Relaxed structures from a DFT study of Mo on C's site in SiC (P63mc)

They can include metastable forms and reference structures, such as a clean host or a free molecule. Learned potentials proposed many of the starting structures, and made any amorphous part.

A periodic cell (C47MoSi48, charge +2), relaxed in r2SCAN:
96
Lattice="0 0 10.0772 9.2335 5.3309 0 0 10.6619 0" pbc="T T T"
Si 4.619 2.667 0.005
Si 3.08 5.325 0.003
Si 6.134 5.326 0.001
Si 4.617 7.985 0.004
Si 6.151 10.667 0.003
Si 9.224 10.667 0.004
Si 7.679 13.31 0.001
Mo 0.73 11.081 1.504
C 1.529 2.635 1.88
C 4.62 2.668 1.89
C 3.087 5.286 1.886
C 6.181 5.344 1.881
C 1.57 7.889 1.885
C 4.603 7.987 1.892
C 7.617 8.077 1.885
C 3.047 10.669 1.879
C 6.12 10.693 1.886
C 9.22 10.654 1.892
C 7.718 13.341 1.882
Si 1.531 4.448 2.53
Si 4.643 4.433 2.521
Si 3.11 7.034 2.527
Si 6.136 7.109 2.527
Si 4.618 9.764 2.53
Si 7.647 9.838 2.527
Si 9.225 12.421 2.527
Si 6.16 12.466 2.521
Si 7.796 15.162 2.482
Si 3.103 1.791 2.561
Si 9.103 7.448 2.739
Si 1.768 9.49 2.74
C 3.074 1.774 4.438
C 1.542 4.442 4.418
C 4.624 4.437 4.408
C 7.713 4.452 4.402
C 0.005 7.106 4.418
C 3.088 7.091 4.416
C 6.157 7.113 4.418
C 4.619 9.776 4.418
C 7.685 9.79 4.416
C 6.155 12.448 4.408
C 9.223 7.159 4.533
C 1.578 9.738 4.534
Si 4.628 2.672 5.047
Si 3.092 5.319 5.044
Si 6.16 5.327 5.02
Si 9.229 5.328 5.037
Si 4.618 7.993 5.045
Si 6.153 10.679 5.044
Si 9.231 10.664 5.045
Si 7.694 13.332 5.02
Si 1.559 2.691 5.084
Si 1.554 7.938 5.085
Si 7.652 8.037 5.084
Si 3.111 10.666 5.084
C 4.618 2.666 6.931
C 3.078 5.321 6.929
C 6.139 5.324 6.904
C 9.224 5.325 6.946
C 1.554 7.964 6.941
C 4.613 7.995 6.93
C 7.674 8.024 6.941
C 6.148 10.666 6.929
C 9.231 10.659 6.93
C 7.681 13.315 6.904
C 1.543 2.674 6.956
C 3.087 10.661 6.956
Si 1.554 0.896 7.526
Si 7.639 6.248 7.49
Si 9.232 14.152 7.49
Si 3.092 3.556 7.567
Si 6.157 3.554 7.551
Si 1.542 6.193 7.572
Si 4.609 6.216 7.556
Si 3.082 8.873 7.562
Si 6.135 8.899 7.572
Si 9.226 8.894 7.562
Si 7.689 11.544 7.556
Si 4.627 11.56 7.567
C 1.559 0.899 9.44
C 7.619 6.261 9.383
C 9.231 14.128 9.382
C 3.087 3.555 9.457
C 6.158 3.555 9.451
C 1.54 6.203 9.462
C 4.609 6.215 9.452
C 3.078 8.873 9.454
C 6.142 8.893 9.463
C 9.224 8.89 9.454
C 7.688 11.544 9.453
C 4.623 11.558 9.457
Si 9.13 15.932 9.537
Si 1.537 2.709 10.041
Si 3.115 10.639 10.041
Si 1.554 7.974 10.069
Si 7.683 8.02 10.069

A periodic cell (C47MoSi48, atomic moments summing to 1.4 μB), relaxed in r2SCAN:
96
Lattice="0 0 10.0772 9.2335 5.3309 0 0 10.6619 0" pbc="T T T"
Si 4.602 2.658 0.005
Si 3.063 5.317 0.01
Si 1.517 7.982 0.006
Si 4.598 7.98 0.011
Si 7.67 7.986 0.006
Si 6.136 10.658 0.011
Si 9.209 10.655 0.011
Mo 0.807 11.125 1.559
C 1.531 2.691 1.906
C 4.615 2.666 1.888
C 3.1 5.288 1.892
C 6.193 5.345 1.873
C 1.579 7.853 1.898
C 4.602 7.987 1.897
C 7.591 8.104 1.897
C 3.095 10.644 1.906
C 6.128 10.703 1.892
C 9.218 10.655 1.897
C 7.724 13.353 1.873
Si 7.898 4.56 2.417
Si 1.539 4.448 2.53
Si 4.654 4.433 2.511
Si 3.11 7.033 2.528
Si 6.135 7.11 2.519
Si 4.62 9.773 2.53
Si 7.646 9.839 2.527
Si 9.224 12.42 2.52
Si 6.164 12.477 2.511
Si 3.086 1.783 2.566
Si 9.075 7.414 2.726
Si 1.724 9.483 2.728
C 3.062 1.769 4.445
C 4.621 4.432 4.402
C 1.541 4.452 4.424
C 7.72 4.458 4.371
C 0 7.104 4.417
C 3.09 7.085 4.422
C 6.152 7.111 4.417
C 4.625 9.771 4.424
C 7.68 9.796 4.421
C 6.148 12.449 4.402
C 9.205 7.18 4.543
C 1.587 9.713 4.544
Si 0.004 0.003 5.011
Si 4.617 2.666 5.043
Si 3.089 5.316 5.045
Si 6.168 5.319 5.001
Si 4.616 7.99 5.046
Si 6.148 10.679 5.045
Si 9.228 10.665 5.047
Si 7.69 13.345 5.001
Si 1.54 2.691 5.083
Si 1.553 7.937 5.09
Si 7.651 8.039 5.089
Si 3.101 10.65 5.084
C 4.603 2.658 6.929
C 3.068 5.313 6.933
C 6.128 5.316 6.886
C 9.213 5.32 6.91
C 1.54 7.951 6.945
C 4.601 7.99 6.933
C 7.656 8.02 6.944
C 6.135 10.662 6.932
C 9.219 10.652 6.934
C 7.667 13.312 6.887
C 1.529 2.666 6.956
C 3.073 10.654 6.956
Si 1.524 0.88 7.548
Si 6.145 3.548 7.543
Si 7.639 6.229 7.486
Si 9.214 14.164 7.487
Si 3.073 3.545 7.573
Si 1.529 6.189 7.58
Si 4.602 6.208 7.553
Si 3.063 8.868 7.569
Si 6.124 8.891 7.58
Si 9.211 8.881 7.568
Si 7.677 11.544 7.553
Si 4.607 11.551 7.573
C 7.586 6.242 9.345
C 9.198 14.111 9.346
C 1.527 0.882 9.423
C 6.14 3.546 9.445
C 4.588 6.209 9.449
C 7.671 11.531 9.449
C 3.067 3.543 9.462
C 1.523 6.195 9.468
C 3.058 8.863 9.46
C 6.126 8.884 9.468
C 9.204 8.879 9.46
C 4.602 11.546 9.461
Si 9.067 5.236 9.727
Si 1.51 2.682 10.062
Si 6.121 5.327 10.07
Si 3.077 10.63 10.063
Si 7.672 13.3 10.07

A periodic cell (C47MoSi48, charge -2), relaxed in r2SCAN:
96
Lattice="0 0 10.0772 9.2335 5.3309 0 0 10.6619 0" pbc="T T T"
Si 1.484 2.666 0.001
Si 4.596 2.653 0.007
Si 3.063 5.318 0.015
Si 1.503 8.022 0.034
Si 4.602 7.98 0.015
Si 7.697 7.954 0.032
Si 3.052 10.614 0.001
Si 6.137 10.655 0.015
Si 9.213 10.657 0.015
Mo 0.9 11.177 1.532
C 1.541 2.723 1.917
C 4.62 2.668 1.887
C 3.121 5.293 1.893
C 6.221 5.354 1.866
C 1.595 7.839 1.923
C 4.61 7.988 1.9
C 7.589 8.122 1.921
C 3.13 10.637 1.917
C 6.144 10.716 1.893
C 9.224 10.66 1.9
C 7.746 13.372 1.866
Si 8.022 15.292 2.356
Si 1.552 4.446 2.524
Si 4.677 4.435 2.5
Si 3.118 7.036 2.532
Si 0.003 7.095 2.515
Si 6.146 7.117 2.515
Si 4.626 9.784 2.525
Si 7.655 9.842 2.531
Si 6.179 12.494 2.499
Si 3.072 1.774 2.577
Si 9.078 7.35 2.696
Si 1.67 9.514 2.697
C 7.744 4.47 4.346
C 4.632 4.433 4.397
C 1.552 4.467 4.423
C 0.009 7.109 4.417
C 3.107 7.085 4.428
C 6.162 7.114 4.416
C 4.645 9.772 4.423
C 7.69 9.808 4.428
C 6.156 12.456 4.396
C 3.067 1.77 4.452
C 9.204 7.206 4.54
C 1.61 9.697 4.54
Si 0.032 0.017 4.978
Si 4.62 2.667 5.037
Si 0.005 5.342 5.047
Si 3.1 5.32 5.044
Si 6.191 5.318 4.983
Si 4.63 7.994 5.047
Si 6.158 10.685 5.044
Si 7.701 13.364 4.983
Si 1.536 2.699 5.075
Si 1.569 7.944 5.089
Si 7.665 8.047 5.088
Si 3.106 10.641 5.075
C 1.532 2.671 6.947
C 4.606 2.659 6.927
C 3.074 5.315 6.936
C 6.134 5.314 6.872
C 9.222 5.324 6.884
C 1.542 7.948 6.946
C 4.607 7.992 6.935
C 7.655 8.023 6.945
C 3.08 10.652 6.948
C 6.14 10.666 6.935
C 9.225 10.655 6.935
C 7.669 13.316 6.871
Si 6.15 3.55 7.538
Si 7.651 6.223 7.482
Si 9.215 14.175 7.482
Si 1.525 0.88 7.551
Si 3.072 3.542 7.578
Si 1.532 6.195 7.591
Si 4.612 6.207 7.552
Si 3.063 8.87 7.572
Si 6.132 8.89 7.591
Si 9.214 8.879 7.572
Si 4.604 11.55 7.578
Si 7.682 11.551 7.552
C 7.585 6.228 9.32
C 9.185 14.117 9.32
C 1.535 0.886 9.388
C 6.138 3.544 9.44
C 4.59 6.208 9.446
C 7.672 11.533 9.446
C 3.06 3.541 9.464
C 1.524 6.207 9.478
C 3.062 8.855 9.46
C 6.137 8.879 9.478
C 9.199 8.886 9.459
C 4.598 11.541 9.464
Si 9.071 5.237 9.81
Si 6.131 5.33 10.064
Si 7.681 13.306 10.064

A periodic cell (C47MoSi48, charge -1, atomic moments summing to 0.7 μB), relaxed in r2SCAN:
96
Lattice="0 0 10.0772 9.2335 5.3309 0 0 10.6619 0" pbc="T T T"
Si 4.598 2.662 0.008
Si 3.057 5.32 0.014
Si 1.508 8.008 0.023
Si 4.599 7.983 0.013
Si 7.676 7.977 0.016
Si 6.138 10.661 0.015
Si 9.209 10.657 0.015
Mo 0.863 11.078 1.495
C 1.542 2.688 1.905
C 3.104 5.293 1.893
C 6.203 5.349 1.866
C 1.584 7.876 1.918
C 4.607 7.989 1.898
C 7.607 8.095 1.908
C 3.119 10.64 1.92
C 6.143 10.703 1.895
C 9.225 10.656 1.9
C 4.619 13.327 1.888
C 7.737 13.36 1.87
Si 7.958 15.254 2.38
Si 1.543 4.435 2.526
Si 4.663 4.435 2.504
Si 3.11 7.042 2.53
Si 0 7.095 2.521
Si 6.143 7.113 2.513
Si 4.628 9.778 2.531
Si 7.66 9.828 2.528
Si 6.174 12.483 2.506
Si 3.076 12.435 2.569
Si 9.097 7.309 2.681
Si 1.705 9.521 2.776
C 4.624 4.431 4.396
C 1.544 4.455 4.421
C 7.732 4.464 4.356
C 0.007 7.107 4.422
C 3.098 7.083 4.427
C 6.156 7.112 4.412
C 4.638 9.771 4.428
C 7.687 9.8 4.422
C 3.064 12.427 4.448
C 6.154 12.452 4.401
C 9.204 7.185 4.525
C 1.609 9.697 4.589
Si 4.617 2.665 5.038
Si 0 5.336 5.046
Si 3.092 5.315 5.043
Si 6.177 5.317 4.986
Si 4.624 7.991 5.046
Si 0.019 10.67 4.996
Si 6.157 10.681 5.044
Si 7.697 13.356 4.993
Si 1.533 2.689 5.071
Si 1.564 7.933 5.105
Si 7.662 8.04 5.075
Si 3.111 10.646 5.094
C 1.528 2.669 6.946
C 4.604 2.66 6.927
C 3.066 5.314 6.934
C 6.123 5.314 6.87
C 9.211 5.326 6.899
C 4.602 7.992 6.935
C 7.654 8.028 6.932
C 6.138 10.668 6.934
C 9.221 10.654 6.936
C 7.669 13.317 6.882
C 1.539 7.948 6.958
C 3.079 10.656 6.962
Si 1.522 0.883 7.545
Si 6.146 3.552 7.539
Si 7.631 6.235 7.465
Si 9.213 14.176 7.489
Si 3.07 3.544 7.573
Si 1.527 6.192 7.591
Si 4.602 6.208 7.551
Si 3.063 8.87 7.574
Si 6.128 8.894 7.582
Si 9.21 8.88 7.567
Si 7.68 11.55 7.554
Si 4.608 11.555 7.577
C 7.546 6.258 9.303
C 9.19 14.135 9.343
C 1.526 0.887 9.398
C 6.137 3.549 9.441
C 4.579 6.212 9.446
C 7.672 11.537 9.449
C 3.061 3.546 9.461
C 1.519 6.207 9.479
C 3.06 8.864 9.463
C 6.128 8.889 9.471
C 9.201 8.882 9.46
C 4.604 11.551 9.464
Si 9.017 5.276 9.733
Si 1.497 2.672 10.072
Si 6.114 5.333 10.064
Si 3.077 10.629 10.065
Si 7.676 13.31 10.069

A periodic cell (C47MoSi48, charge +1, atomic moments summing to 0.7 μB), relaxed in r2SCAN:
96
Lattice="0 0 10.0772 9.2335 5.3309 0 0 10.6619 0" pbc="T T T"
Si 4.616 2.671 0.004
Si 3.072 5.326 0.003
Si 4.614 7.989 0.005
Si 6.152 10.671 0.006
Si 9.222 10.666 0.006
Mo 0.803 11.033 1.502
C 1.537 2.624 1.88
C 3.09 5.286 1.886
C 6.188 5.348 1.871
C 1.578 7.903 1.893
C 4.61 7.988 1.892
C 7.619 8.083 1.887
C 3.105 10.652 1.903
C 6.145 10.697 1.889
C 9.232 10.654 1.892
C 4.627 13.331 1.887
C 7.732 13.352 1.877
Si 7.846 4.539 2.446
Si 1.535 4.429 2.526
Si 4.652 4.436 2.512
Si 3.113 7.04 2.525
Si 0.002 7.096 2.525
Si 6.141 7.112 2.517
Si 4.641 9.771 2.531
Si 7.664 9.832 2.525
Si 6.173 12.475 2.516
Si 3.11 12.441 2.561
Si 9.094 7.357 2.702
Si 1.79 9.501 2.788
C 1.547 4.443 4.414
C 4.628 4.437 4.399
C 7.724 4.459 4.383
C 0.013 7.109 4.419
C 3.095 7.09 4.418
C 6.161 7.114 4.411
C 4.636 9.776 4.423
C 7.693 9.796 4.415
C 3.078 12.433 4.439
C 6.162 12.452 4.406
C 9.219 7.165 4.52
C 1.6 9.723 4.576
Si 0.005 5.335 5.043
Si 3.095 5.318 5.039
Si 6.169 5.325 5.003
Si 4.627 7.994 5.044
Si 0.008 10.664 5.025
Si 6.163 10.682 5.044
Si 4.63 13.333 5.043
Si 7.702 13.344 5.011
Si 1.553 2.687 5.073
Si 1.563 7.936 5.1
Si 7.662 8.04 5.072
Si 3.124 10.662 5.094
C 1.541 2.673 6.946
C 4.618 2.668 6.928
C 3.075 5.322 6.927
C 6.133 5.324 6.884
C 9.22 5.332 6.926
C 4.614 7.997 6.929
C 7.671 8.032 6.928
C 6.15 10.672 6.93
C 9.232 10.66 6.93
C 7.685 13.322 6.899
C 1.551 7.962 6.954
C 3.092 10.664 6.961
Si 1.546 0.894 7.531
Si 6.157 3.558 7.544
Si 4.608 6.216 7.55
Si 7.632 6.251 7.469
Si 9.23 14.173 7.495
Si 3.087 3.555 7.564
Si 1.54 6.196 7.578
Si 3.081 8.876 7.566
Si 6.137 8.903 7.57
Si 9.224 8.891 7.559
Si 4.626 11.563 7.571
Si 7.691 11.551 7.554
C 7.571 6.276 9.331
C 1.544 0.898 9.415
C 6.154 3.559 9.445
C 4.595 6.219 9.447
C 9.222 14.153 9.38
C 3.08 3.556 9.454
C 1.532 6.21 9.468
C 3.076 8.876 9.457
C 6.138 8.901 9.461
C 9.219 8.889 9.454
C 7.688 11.549 9.45
C 4.619 11.562 9.46
Si 9.065 5.306 9.613
Si 1.529 2.693 10.044
Si 6.123 5.336 10.067
Si 1.543 7.991 10.075
Si 7.676 8.012 10.071
Si 3.106 10.642 10.051
Si 7.683 13.318 10.075

A periodic cell (C47MoSi48, charge +3, atomic moments summing to 0.8 μB), relaxed in r2SCAN:
96
Lattice="0 0 10.0772 9.2335 5.3309 0 0 10.6619 0" pbc="T T T"
Si 4.625 2.67 0.014
Si 3.091 5.331 0.015
Si 6.158 5.32 0.029
Si 1.574 7.984 0.021
Si 4.629 7.986 0.014
Si 7.702 8.032 0.022
Si 6.162 10.672 0.015
Si 9.231 10.677 0.014
Si 7.687 13.334 0.029
Mo 0.611 11.013 1.237
C 1.49 2.571 1.864
C 4.607 2.659 1.896
C 3.073 5.28 1.895
C 6.174 5.338 1.904
C 1.555 7.907 1.913
C 4.589 7.98 1.897
C 7.625 8.055 1.913
C 9.207 10.645 1.898
C 2.971 10.667 1.864
C 6.108 10.683 1.895
C 7.71 13.338 1.905
Si 3.079 1.778 2.546
Si 1.507 4.433 2.525
Si 4.629 4.425 2.533
Si 7.784 4.493 2.511
Si 3.089 7.041 2.54
Si 6.124 7.109 2.539
Si 4.592 9.75 2.525
Si 7.642 9.817 2.54
Si 9.219 12.41 2.539
Si 6.147 12.457 2.533
Si 9.094 7.299 2.724
Si 1.633 9.556 2.724
C 3.071 1.773 4.428
C 1.536 4.439 4.41
C 4.622 4.437 4.42
C 7.713 4.452 4.439
C 0.002 7.102 4.43
C 3.083 7.092 4.427
C 6.151 7.112 4.429
C 4.612 9.773 4.41
C 7.683 9.786 4.427
C 6.153 12.446 4.42
C 9.217 7.139 4.543
C 1.557 9.743 4.543
Si 4.626 2.67 5.048
Si 3.087 5.32 5.045
Si 6.151 5.332 5.03
Si 4.613 7.993 5.05
Si 6.151 10.675 5.045
Si 9.229 10.659 5.05
Si 7.693 13.322 5.03
Si 1.558 2.693 5.06
Si 9.227 5.327 5.06
Si 1.55 7.938 5.081
Si 7.65 8.034 5.08
Si 3.112 10.664 5.061
C 1.555 2.702 6.931
C 4.626 2.67 6.936
C 0.004 5.331 6.937
C 3.083 5.328 6.933
C 6.137 5.328 6.924
C 1.566 7.96 6.948
C 4.619 7.999 6.937
C 7.677 8.037 6.948
C 3.117 10.657 6.931
C 6.156 10.666 6.933
C 7.683 13.311 6.924
C 0.002 0 7.061
Si 1.66 0.958 7.478
Si 7.577 6.299 7.506
Si 0.011 8.742 7.506
Si 0 3.573 7.567
Si 3.107 3.572 7.568
Si 6.158 3.554 7.572
Si 1.551 6.188 7.584
Si 4.604 6.225 7.571
Si 3.094 8.874 7.567
Si 6.135 8.91 7.584
Si 7.694 11.535 7.571
Si 4.648 11.566 7.567
Si 9.218 5.321 9.034
C 1.605 0.926 9.364
C 0.001 3.568 9.458
C 3.096 3.564 9.459
C 6.168 3.56 9.466
C 1.549 6.217 9.475
C 4.633 6.218 9.465
C 7.695 6.247 9.46
C 0.025 8.87 9.46
C 3.091 8.877 9.458
C 6.159 8.893 9.475
C 4.635 11.561 9.459
C 7.702 11.564 9.465
Si 1.546 2.719 10.03
Si 3.127 10.641 10.029

A periodic cell (C47MoSi48, charge +2), relaxed in r2SCAN:
96
Lattice="0 0 10.0772 9.2335 5.3309 0 0 10.6619 0" pbc="T T T"
Si 0.02 5.341 0.003
Si 6.184 5.345 0
Si 1.56 7.998 0.016
Si 3.099 10.671 0.003
Si 6.169 10.675 0.015
C 1.705 2.759 1.774
C 0.027 5.338 1.892
C 3.121 5.355 1.887
C 6.208 5.359 1.929
C 1.557 8.001 1.902
C 4.581 8.039 1.867
C 7.711 8.041 1.909
C 0.048 10.651 1.909
C 3.1 10.679 1.892
C 6.17 10.672 1.902
C 4.661 13.35 1.887
C 7.716 13.272 1.867
Si 0.216 1.9 2.129
Si 1.578 4.488 2.503
Si 4.635 4.451 2.543
Si 0.032 7.101 2.53
Si 3.08 7.117 2.528
Si 6.056 7.184 2.48
Si 1.588 9.766 2.548
Si 4.628 9.802 2.53
Si 7.714 9.817 2.547
Si 3.139 12.447 2.502
Si 6.166 12.433 2.528
Si 7.712 14.978 2.48
Mo 8.076 6.439 3.656
C 3.053 1.766 4.393
C 1.519 4.423 4.393
C 4.603 4.432 4.425
C 0.014 7.109 4.423
C 3.091 7.093 4.421
C 6.102 7.109 4.418
C 1.583 9.729 4.441
C 4.626 9.782 4.423
C 7.681 9.831 4.441
C 6.151 12.453 4.42
C 7.671 15.054 4.418
Si 1.509 2.646 4.994
Si 4.606 2.664 5.044
Si 3.074 5.32 5.044
Si 0.006 5.343 5.052
Si 6.108 5.301 5.097
Si 1.561 7.965 5.063
Si 4.601 8.016 5.068
Si 3.093 10.657 5.052
Si 6.141 10.693 5.063
Si 7.706 13.3 5.068
Si 7.61 8.13 5.182
Si 0.075 10.518 5.182
C 1.511 2.647 6.892
C 0.013 5.335 6.933
C 3.083 5.334 6.921
C 1.548 7.988 6.943
C 4.618 8.004 6.947
C 3.09 10.667 6.933
C 6.155 10.67 6.943
C 4.624 13.326 6.92
C 7.704 13.321 6.947
C 6.167 5.335 6.95
C 7.68 8.023 7.006
C 0.018 10.632 7.005
Si 3.093 3.56 7.518
Si 0.009 3.572 7.567
Si 1.552 6.218 7.571
Si 4.621 6.226 7.57
Si 7.704 6.222 7.568
Si 0.015 8.851 7.599
Si 3.078 8.891 7.57
Si 6.136 8.911 7.598
Si 1.561 11.545 7.567
Si 7.703 11.543 7.57
Si 4.624 11.558 7.571
Si 6.166 14.212 7.57
C 3.127 3.58 9.402
C 1.564 0.903 9.454
C 0.027 3.565 9.454
C 1.56 6.225 9.463
C 4.642 6.234 9.466
C 7.718 6.231 9.466
C 0.017 8.878 9.483
C 3.082 8.9 9.456
C 6.16 8.899 9.482
C 7.712 11.543 9.456
C 4.635 11.562 9.463
C 6.183 14.227 9.465
Si 1.611 2.705 9.981
Si 3.104 5.344 10.07
Si 4.612 8.016 10.065
Si 7.707 8.012 10.056
Si 0.021 10.662 10.056
Si 4.643 13.34 10.07
Si 7.711 13.31 10.065

A periodic cell (C47MoSi48, charge +2, atomic moments summing to 1.5 μB), relaxed in r2SCAN:
96
Lattice="0 0 10.0772 9.2335 5.3309 0 0 10.6619 0" pbc="T T T"
Si 0.014 5.342 0.003
Si 1.561 7.993 0.016
Si 4.615 8.007 0.001
Si 3.096 10.665 0.003
Si 6.165 10.679 0.016
Si 7.705 13.318 0.001
C 1.72 2.768 1.761
C 0.032 0.019 1.912
C 0.017 5.341 1.891
C 6.146 5.323 1.868
C 3.105 5.356 1.878
C 1.561 8.002 1.901
C 4.617 8.021 1.887
C 7.729 8.012 1.912
C 3.097 10.668 1.891
C 6.173 10.675 1.901
C 4.654 13.335 1.878
C 7.718 13.312 1.887
Si 0.235 1.91 2.114
Si 4.615 4.439 2.512
Si 1.572 4.492 2.503
Si 0.026 7.114 2.527
Si 3.094 7.114 2.526
Si 6.112 7.107 2.469
Si 1.583 9.764 2.541
Si 4.637 9.79 2.528
Si 7.711 9.813 2.54
Si 3.139 12.439 2.502
Si 6.171 12.446 2.526
Si 7.674 15.064 2.469
Mo 8.23 6.528 3.853
C 3.044 1.764 4.389
C 1.513 4.417 4.389
C 4.603 4.432 4.405
C 7.69 4.443 4.424
C 0.019 7.119 4.42
C 3.108 7.08 4.419
C 6.155 7.1 4.424
C 1.623 9.693 4.433
C 4.638 9.782 4.421
C 7.669 9.883 4.433
C 6.149 12.475 4.418
Si 1.427 2.599 4.962
Si 4.591 2.666 5.034
Si 3.068 5.305 5.034
Si 0.015 5.353 5.048
Si 3.107 10.66 5.048
Si 6.099 5.296 5.092
Si 1.582 7.942 5.061
Si 4.613 8.013 5.061
Si 6.132 10.723 5.061
Si 7.71 13.312 5.061
Si 7.56 8.245 5.23
Si 0.149 10.419 5.229
C 1.504 2.643 6.886
C 0.008 5.335 6.931
C 3.078 5.329 6.91
C 6.157 5.329 6.946
C 1.549 7.984 6.944
C 4.621 8.001 6.94
C 3.087 10.663 6.931
C 6.152 10.674 6.944
C 4.617 13.324 6.91
C 7.702 13.325 6.94
C 7.67 8.032 7.031
C 0.02 10.62 7.03
Si 3.082 3.553 7.506
Si 0.014 3.571 7.571
Si 1.55 6.212 7.568
Si 4.61 6.222 7.563
Si 7.696 6.218 7.569
Si 0.013 8.839 7.613
Si 3.08 8.887 7.569
Si 6.125 8.915 7.614
Si 7.699 11.547 7.569
Si 1.562 11.55 7.571
Si 4.617 11.559 7.569
Si 6.157 14.204 7.562
C 3.127 3.58 9.39
C 1.562 0.902 9.457
C 0.025 3.564 9.457
C 1.554 6.222 9.459
C 4.629 6.235 9.45
C 7.704 6.223 9.463
C 0.017 8.873 9.492
C 3.085 8.893 9.459
C 6.156 8.902 9.492
C 7.707 11.549 9.459
C 4.629 11.558 9.459
C 6.177 14.215 9.45
Si 1.615 2.707 9.976
Si 3.096 5.342 10.063
Si 6.154 5.328 10.057
Si 7.705 8.005 10.052
Si 0.015 10.663 10.052
Si 4.638 13.334 10.063

A periodic cell (C47MoSi48), relaxed in r2SCAN:
96
Lattice="0 0 10.0772 9.2335 5.3309 0 0 10.6619 0" pbc="T T T"
Si 0.003 5.334 0.009
Si 1.55 7.984 0.024
Si 4.608 8.004 0.017
Si 3.082 10.663 0.008
Si 6.151 10.678 0.024
Si 7.697 13.316 0.017
C 1.709 2.764 1.736
C 0.006 5.339 1.894
C 3.096 5.349 1.878
C 6.14 5.322 1.87
C 1.56 7.989 1.906
C 4.625 8.012 1.898
C 7.709 8.034 1.875
C 0.039 10.655 1.875
C 3.088 10.664 1.893
C 6.16 10.684 1.906
C 4.641 13.334 1.879
C 7.712 13.327 1.898
Si 0.205 1.895 2.099
Si 4.614 4.441 2.514
Si 7.684 4.445 2.501
Si 1.559 4.473 2.505
Si 0.016 7.112 2.532
Si 3.096 7.107 2.532
Si 6.152 7.097 2.502
Si 1.564 9.761 2.544
Si 4.628 9.786 2.532
Si 7.697 9.801 2.544
Si 3.114 12.441 2.505
Si 6.164 12.455 2.532
Mo 8.388 6.622 3.928
C 3.025 1.763 4.39
C 1.501 4.404 4.39
C 4.601 4.433 4.406
C 7.682 4.441 4.42
C 0.008 7.112 4.424
C 3.102 7.071 4.422
C 6.148 7.097 4.42
C 1.609 9.674 4.441
C 4.624 9.779 4.424
C 7.644 9.885 4.441
C 6.135 12.478 4.422
Si 1.31 2.534 4.922
Si 4.569 2.665 5.025
Si 0 5.341 5.039
Si 3.055 5.291 5.025
Si 3.086 10.657 5.039
Si 6.125 5.313 5.068
Si 1.574 7.936 5.058
Si 4.624 7.998 5.053
Si 6.121 10.722 5.058
Si 7.7 13.332 5.053
Si 7.565 8.217 5.248
Si 0.126 10.44 5.247
C 1.488 2.636 6.887
C 4.605 2.661 6.908
C 3.069 5.323 6.908
C 6.154 5.33 6.937
C 1.541 7.971 6.946
C 4.607 7.998 6.94
C 3.076 10.659 6.93
C 6.135 10.676 6.946
C 9.23 10.662 6.931
C 7.691 13.318 6.94
C 7.641 8.048 7.066
C 0.018 10.59 7.065
Si 3.06 3.543 7.496
Si -0.001 3.561 7.572
Si 1.541 6.202 7.566
Si 4.606 6.218 7.557
Si 7.698 6.221 7.56
Si 0.005 8.826 7.621
Si 3.068 8.881 7.568
Si 6.107 8.918 7.622
Si 1.545 11.546 7.571
Si 7.687 11.543 7.568
Si 4.603 11.56 7.566
Si 6.149 14.207 7.557
C 3.121 3.579 9.38
C 4.622 6.233 9.45
C 6.17 14.213 9.45
C 0.015 3.564 9.455
C 1.546 6.214 9.46
C 7.696 6.22 9.462
C 0.008 8.851 9.494
C 3.074 8.888 9.462
C 6.13 8.909 9.494
C 7.695 11.545 9.463
C 1.555 11.558 9.455
C 4.616 11.559 9.46
Si 1.607 2.705 9.974
Si 4.627 2.674 10.064
Si 3.09 5.335 10.064
Si 6.152 5.329 10.068
Si 7.685 8.01 10.057
Si 0.007 10.647 10.056

A periodic cell (C47MoSi48, charge -2), relaxed in r2SCAN:
96
Lattice="0 0 10.0772 9.2335 5.3309 0 0 10.6619 0" pbc="T T T"
Si 0.001 0.011 0.038
Si 1.529 2.66 0.04
Si 7.705 7.991 0.038
C 0.001 0.01 1.943
C 1.528 2.659 1.945
C 4.632 2.674 1.868
C 0.001 5.326 1.879
C 3.093 5.34 1.868
C 6.161 5.334 1.879
C 1.539 7.978 1.867
C 4.601 8.006 1.867
C 7.704 7.992 1.943
C 3.074 10.665 1.879
C 6.14 10.671 1.867
C 7.695 13.309 1.867
Si 3.094 1.789 2.509
Si 4.626 4.447 2.516
Si 1.558 4.45 2.509
Si -0.001 7.095 2.515
Si 3.077 7.107 2.514
Si 6.136 7.121 2.505
Si 1.537 9.75 2.506
Si 4.605 9.779 2.515
Si 7.673 9.783 2.506
Si 6.155 12.438 2.514
Si 7.696 15.081 2.506
Si 9.23 7.107 2.896
C 4.654 4.464 4.408
C 1.629 4.559 4.375
C 0.001 7.066 4.408
C 3.079 7.107 4.405
C 6.004 7.13 4.37
C 1.598 9.635 4.373
C 4.581 9.794 4.408
C 7.603 9.894 4.372
C 6.155 12.44 4.405
C 3.224 12.458 4.376
C 7.638 14.963 4.37
Si 1.808 2.821 4.977
Si 0.002 5.262 5.026
Si 3.14 5.374 5.03
Si 6.224 5.37 5.026
Si 1.547 7.92 5.032
Si 4.547 8.031 5.031
Si 7.414 8.157 4.967
Si 3.022 10.696 5.026
Si 6.093 10.706 5.032
Si 7.69 13.25 5.031
Si 4.685 13.36 5.031
Si 9.231 15.671 4.968
Mo 9.229 7.105 5.579
C 0.001 5.34 6.91
C 3.096 5.342 6.922
C 6.147 5.326 6.915
C 1.539 7.976 6.923
C 4.599 8.007 6.924
C 3.085 10.658 6.909
C 6.138 10.672 6.923
C 4.635 13.337 6.922
C 7.695 13.307 6.924
C 1.602 2.702 6.964
C 7.633 8.03 6.965
C 9.232 15.921 6.965
Si 0.004 3.588 7.543
Si 1.548 6.208 7.542
Si 4.623 6.23 7.546
Si 7.667 6.203 7.538
Si 3.065 8.885 7.543
Si 1.57 11.535 7.544
Si 7.689 11.539 7.544
Si 4.612 11.563 7.542
Si 6.168 14.215 7.545
Si 3.095 3.563 7.559
Si 0.002 8.871 7.559
Si 6.146 8.893 7.558
C 1.542 6.208 9.439
C 4.626 6.228 9.441
C 3.068 8.89 9.44
C 7.694 11.539 9.44
C 4.609 11.558 9.439
C 6.168 14.219 9.441
C 1.534 0.893 9.461
C 0.002 3.547 9.46
C 3.087 3.559 9.466
C 7.703 6.224 9.458
C 0.002 8.878 9.464
C 6.151 8.889 9.464
Si 4.624 2.675 10.067
Si 0.001 5.32 10.071
Si 3.09 5.332 10.067
Si 6.166 5.336 10.07
Si 1.535 7.986 10.066
Si 4.611 8.007 10.066
Si 3.069 10.668 10.071
Si 6.144 10.663 10.066
Si 7.7 13.316 10.067
